Relaxed structures: Ni2PTe2

In Ni2PTe2, one Ni atom in 12 was replaced by Al, Fe or Pt. All runs used one cell of 30 atoms, in which the atoms and the lattice relaxed.

Ni2PTe2 (P63/mmc), relaxed in r2SCAN+D3(BJ):
{"group": "P6_3/mmc", "cell": {"a": 3.588, "c": 17.309}, "sites": [["Ni", "4e", 0, 0, 0.182], ["P", "2d", "1/3", "2/3", 0.75], ["Te", "4f", "1/3", "2/3", 0.0999]]}

Ni2PTe2 (P63/mmc), relaxed in rVV10:
{"group": "P6_3/mmc", "cell": {"a": 3.671, "c": 17.311}, "sites": [["Ni", "4e", 0, 0, 0.1808], ["P", "2d", "1/3", "2/3", 0.75], ["Te", "4f", "1/3", "2/3", 0.0966]]}

Ni2PTe2 (P63/mmc), relaxed in r2SCAN+rVV10:
{"group": "P6_3/mmc", "cell": {"a": 3.593, "c": 17.45}, "sites": [["Ni", "4e", 0, 0, 0.1825], ["P", "2c", "1/3", "2/3", 0.25], ["Te", "4f", "1/3", "2/3", 0.6009]]}

Ni2PTe2 (P63/mmc), relaxed in HSE06+D3(BJ):
{"group": "P6_3/mmc", "cell": {"a": 3.546, "c": 16.356}, "sites": [["Ni", "4e", 0, 0, 0.1778], ["P", "2c", "1/3", "2/3", 0.25], ["Te", "4f", "1/3", "2/3", 0.5932]]}

Al substituting for Ni in Ni2PTe2 (P63/mmc), 1 in 12, relaxed in r2SCAN+D3(BJ):
{"group": "P31m", "cell": {"a": 6.289, "c": 17.135}, "sites": [["Al", "1a", 0, 0, 0.1747], ["Ni", "1a", 0, 0, 0.3112], ["Ni", "1a", 0, 0, 0.6771], ["Ni", "1a", 0, 0, 0.8145], ["Ni", "2b", "1/3", "2/3", 0.1875], ["Ni", "2b", "1/3", "2/3", 0.3265], ["Ni", "2b", "1/3", "2/3", 0.6787], ["Ni", "2b", "1/3", "2/3", 0.8161], ["P", "3c", 0, 0.3525, 0.2592], ["P", "3c", 0, 0.667, 0.7472], ["Te", "3c", 0, 0.331, 0.8964], ["Te", "3c", 0, 0.3353, 0.5974], ["Te", "3c", 0, 0.6406, 0.0984], ["Te", "3c", 0, 0.6832, 0.4031]]}

Al substituting for Ni in Ni2PTe2 (P63/mmc), 1 in 12, relaxed in rVV10:
{"group": "P31m", "cell": {"a": 6.432, "c": 17.177}, "sites": [["Al", "1a", 0, 0, 0.1728], ["Ni", "1a", 0, 0, 0.3111], ["Ni", "1a", 0, 0, 0.6756], ["Ni", "1a", 0, 0, 0.8152], ["Ni", "2b", "1/3", "2/3", 0.1866], ["Ni", "2b", "1/3", "2/3", 0.3278], ["Ni", "2b", "1/3", "2/3", 0.6776], ["Ni", "2b", "1/3", "2/3", 0.8172], ["P", "3c", 0, 0.3532, 0.2594], ["P", "3c", 0, 0.6673, 0.7473], ["Te", "3c", 0, 0.3305, 0.8992], ["Te", "3c", 0, 0.3358, 0.5944], ["Te", "3c", 0, 0.6415, 0.0958], ["Te", "3c", 0, 0.6829, 0.4062]]}

Al substituting for Ni in Ni2PTe2 (P63/mmc), 1 in 12, relaxed in r2SCAN+rVV10:
{"group": "P31m", "cell": {"a": 6.298, "c": 17.254}, "sites": [["Al", "1a", 0, 0, 0.1747], ["Ni", "1a", 0, 0, 0.3106], ["Ni", "1a", 0, 0, 0.678], ["Ni", "1a", 0, 0, 0.8144], ["Ni", "2b", "1/3", "2/3", 0.1876], ["Ni", "2b", "1/3", "2/3", 0.3257], ["Ni", "2b", "1/3", "2/3", 0.6794], ["Ni", "2b", "1/3", "2/3", 0.8158], ["P", "3c", 0, 0.3526, 0.259], ["P", "3c", 0, 0.667, 0.7475], ["Te", "3c", 0, 0.3312, 0.8958], ["Te", "3c", 0, 0.335, 0.5985], ["Te", "3c", 0, 0.6401, 0.099], ["Te", "3c", 0, 0.6832, 0.402]]}

Al substituting for Ni in Ni2PTe2 (P63/mmc), 1 in 12, relaxed in HSE06+D3(BJ):
{"group": "P31m", "cell": {"a": 6.218, "c": 16.221}, "sites": [["Al", "1a", 0, 0, 0.1725], ["Ni", "1a", 0, 0, 0.3149], ["Ni", "1a", 0, 0, 0.6711], ["Ni", "1a", 0, 0, 0.8165], ["Ni", "2b", "1/3", "2/3", 0.1843], ["Ni", "2b", "1/3", "2/3", 0.3316], ["Ni", "2b", "1/3", "2/3", 0.6743], ["Ni", "2b", "1/3", "2/3", 0.8198], ["P", "3c", 0, 0.3535, 0.2603], ["P", "3c", 0, 0.667, 0.7467], ["Te", "3c", 0, 0.3288, 0.9019], ["Te", "3c", 0, 0.3373, 0.5904], ["Te", "3c", 0, 0.6408, 0.0926], ["Te", "3c", 0, 0.6844, 0.4096]]}

Fe substituting for Ni in Ni2PTe2 (P63/mmc), 1 in 12, relaxed in r2SCAN+D3(BJ):
{"group": "P31m", "cell": {"a": 6.162, "c": 17.601}, "sites": [["Fe", "1a", 0, 0, 0.1883], ["Ni", "1a", 0, 0, 0.3215], ["Ni", "1a", 0, 0, 0.6839], ["Ni", "1a", 0, 0, 0.8176], ["Ni", "2b", "1/3", "2/3", 0.1808], ["Ni", "2b", "1/3", "2/3", 0.3151], ["Ni", "2b", "1/3", "2/3", 0.6836], ["Ni", "2b", "1/3", "2/3", 0.8175], ["P", "3c", 0, 0.3265, 0.2468], ["P", "3c", 0, 0.6664, 0.7505], ["Te", "3c", 0, 0.3326, 0.6015], ["Te", "3c", 0, 0.333, 0.8997], ["Te", "3c", 0, 0.6601, 0.4007], ["Te", "3c", 0, 0.6724, 0.0991]]}

Fe substituting for Ni in Ni2PTe2 (P63/mmc), 1 in 12, relaxed in rVV10:
{"group": "P31m", "cell": {"a": 6.289, "c": 17.744}, "sites": [["Fe", "1a", 0, 0, 0.188], ["Ni", "1a", 0, 0, 0.3222], ["Ni", "1a", 0, 0, 0.6833], ["Ni", "1a", 0, 0, 0.8183], ["Ni", "2b", "1/3", "2/3", 0.1802], ["Ni", "2b", "1/3", "2/3", 0.3158], ["Ni", "2b", "1/3", "2/3", 0.6829], ["Ni", "2b", "1/3", "2/3", 0.8181], ["P", "3c", 0, 0.3257, 0.2465], ["P", "3c", 0, 0.6663, 0.7504], ["Te", "3c", 0, 0.3327, 0.5986], ["Te", "3c", 0, 0.3329, 0.9025], ["Te", "3c", 0, 0.6606, 0.4031], ["Te", "3c", 0, 0.6735, 0.0968]]}

Fe substituting for Ni in Ni2PTe2 (P63/mmc), 1 in 12, relaxed in r2SCAN+rVV10:
{"group": "P31m", "cell": {"a": 6.171, "c": 17.731}, "sites": [["Fe", "1a", 0, 0, 0.1888], ["Ni", "1a", 0, 0, 0.3211], ["Ni", "1a", 0, 0, 0.6843], ["Ni", "1a", 0, 0, 0.8171], ["Ni", "2b", "1/3", "2/3", 0.1814], ["Ni", "2b", "1/3", "2/3", 0.3148], ["Ni", "2b", "1/3", "2/3", 0.684], ["Ni", "2b", "1/3", "2/3", 0.817], ["P", "3c", 0, 0.3264, 0.2469], ["P", "3c", 0, 0.6665, 0.7505], ["Te", "3c", 0, 0.3327, 0.6023], ["Te", "3c", 0, 0.333, 0.8987], ["Te", "3c", 0, 0.6601, 0.3998], ["Te", "3c", 0, 0.6723, 0.1]]}

Fe substituting for Ni in Ni2PTe2 (P63/mmc), 1 in 12, relaxed in HSE06+D3(BJ):
{"group": "P31m", "cell": {"a": 6.078, "c": 16.773}, "sites": [["Fe", "1a", 0, 0, 0.1857], ["Ni", "1a", 0, 0, 0.3265], ["Ni", "1a", 0, 0, 0.6806], ["Ni", "1a", 0, 0, 0.8213], ["Ni", "2b", "1/3", "2/3", 0.1771], ["Ni", "2b", "1/3", "2/3", 0.3184], ["Ni", "2b", "1/3", "2/3", 0.6799], ["Ni", "2b", "1/3", "2/3", 0.8209], ["P", "3c", 0, 0.3294, 0.2464], ["P", "3c", 0, 0.6665, 0.7508], ["Te", "3c", 0, 0.3317, 0.5954], ["Te", "3c", 0, 0.3331, 0.9056], ["Te", "3c", 0, 0.659, 0.4063], ["Te", "3c", 0, 0.673, 0.0933]]}

Pt substituting for Ni in Ni2PTe2 (P63/mmc), 1 in 12, relaxed in r2SCAN+D3(BJ):
{"group": "P31m", "cell": {"a": 6.248, "c": 17.354}, "sites": [["Ni", "1a", 0, 0, 0.3255], ["Ni", "1a", 0, 0, 0.6805], ["Ni", "1a", 0, 0, 0.8159], ["Ni", "2b", "1/3", "2/3", 0.1838], ["Ni", "2b", "1/3", "2/3", 0.3199], ["Ni", "2b", "1/3", "2/3", 0.6806], ["Ni", "2b", "1/3", "2/3", 0.8163], ["P", "3c", 0, 0.3411, 0.254], ["P", "3c", 0, 0.6666, 0.7484], ["Pt", "1a", 0, 0, 0.1818], ["Te", "3c", 0, 0.3322, 0.8972], ["Te", "3c", 0, 0.333, 0.5996], ["Te", "3c", 0, 0.6458, 0.0966], ["Te", "3c", 0, 0.6613, 0.4026]]}

Pt substituting for Ni in Ni2PTe2 (P63/mmc), 1 in 12, relaxed in rVV10:
{"group": "P31m", "cell": {"a": 6.398, "c": 17.322}, "sites": [["Ni", "1a", 0, 0, 0.3274], ["Ni", "1a", 0, 0, 0.6791], ["Ni", "1a", 0, 0, 0.8171], ["Ni", "2b", "1/3", "2/3", 0.1824], ["Ni", "2b", "1/3", "2/3", 0.3211], ["Ni", "2b", "1/3", "2/3", 0.6792], ["Ni", "2b", "1/3", "2/3", 0.8178], ["P", "3c", 0, 0.3422, 0.2536], ["P", "3c", 0, 0.6665, 0.7484], ["Pt", "1a", 0, 0, 0.1807], ["Te", "3c", 0, 0.3318, 0.9005], ["Te", "3c", 0, 0.3329, 0.5963], ["Te", "3c", 0, 0.6471, 0.0933], ["Te", "3c", 0, 0.6619, 0.406]]}

Pt substituting for Ni in Ni2PTe2 (P63/mmc), 1 in 12, relaxed in r2SCAN+rVV10:
{"group": "P31m", "cell": {"a": 6.256, "c": 17.492}, "sites": [["Ni", "1a", 0, 0, 0.3251], ["Ni", "1a", 0, 0, 0.6809], ["Ni", "1a", 0, 0, 0.8153], ["Ni", "2b", "1/3", "2/3", 0.1844], ["Ni", "2b", "1/3", "2/3", 0.3194], ["Ni", "2b", "1/3", "2/3", 0.681], ["Ni", "2b", "1/3", "2/3", 0.8157], ["P", "3c", 0, 0.3411, 0.2541], ["P", "3c", 0, 0.6666, 0.7483], ["Pt", "1a", 0, 0, 0.1826], ["Te", "3c", 0, 0.3324, 0.8961], ["Te", "3c", 0, 0.333, 0.6004], ["Te", "3c", 0, 0.646, 0.0977], ["Te", "3c", 0, 0.6612, 0.4017]]}

Pt substituting for Ni in Ni2PTe2 (P63/mmc), 1 in 12, relaxed in HSE06+D3(BJ):
{"group": "P31m", "cell": {"a": 6.174, "c": 16.436}, "sites": [["Ni", "1a", 0, 0, 0.3291], ["Ni", "1a", 0, 0, 0.6761], ["Ni", "1a", 0, 0, 0.8191], ["Ni", "2b", "1/3", "2/3", 0.1801], ["Ni", "2b", "1/3", "2/3", 0.324], ["Ni", "2b", "1/3", "2/3", 0.6768], ["Ni", "2b", "1/3", "2/3", 0.8206], ["P", "3c", 0, 0.3394, 0.2546], ["P", "3c", 0, 0.6663, 0.7484], ["Pt", "1a", 0, 0, 0.177], ["Te", "3c", 0, 0.3302, 0.9035], ["Te", "3c", 0, 0.3332, 0.5933], ["Te", "3c", 0, 0.6433, 0.09], ["Te", "3c", 0, 0.6613, 0.4088]]}
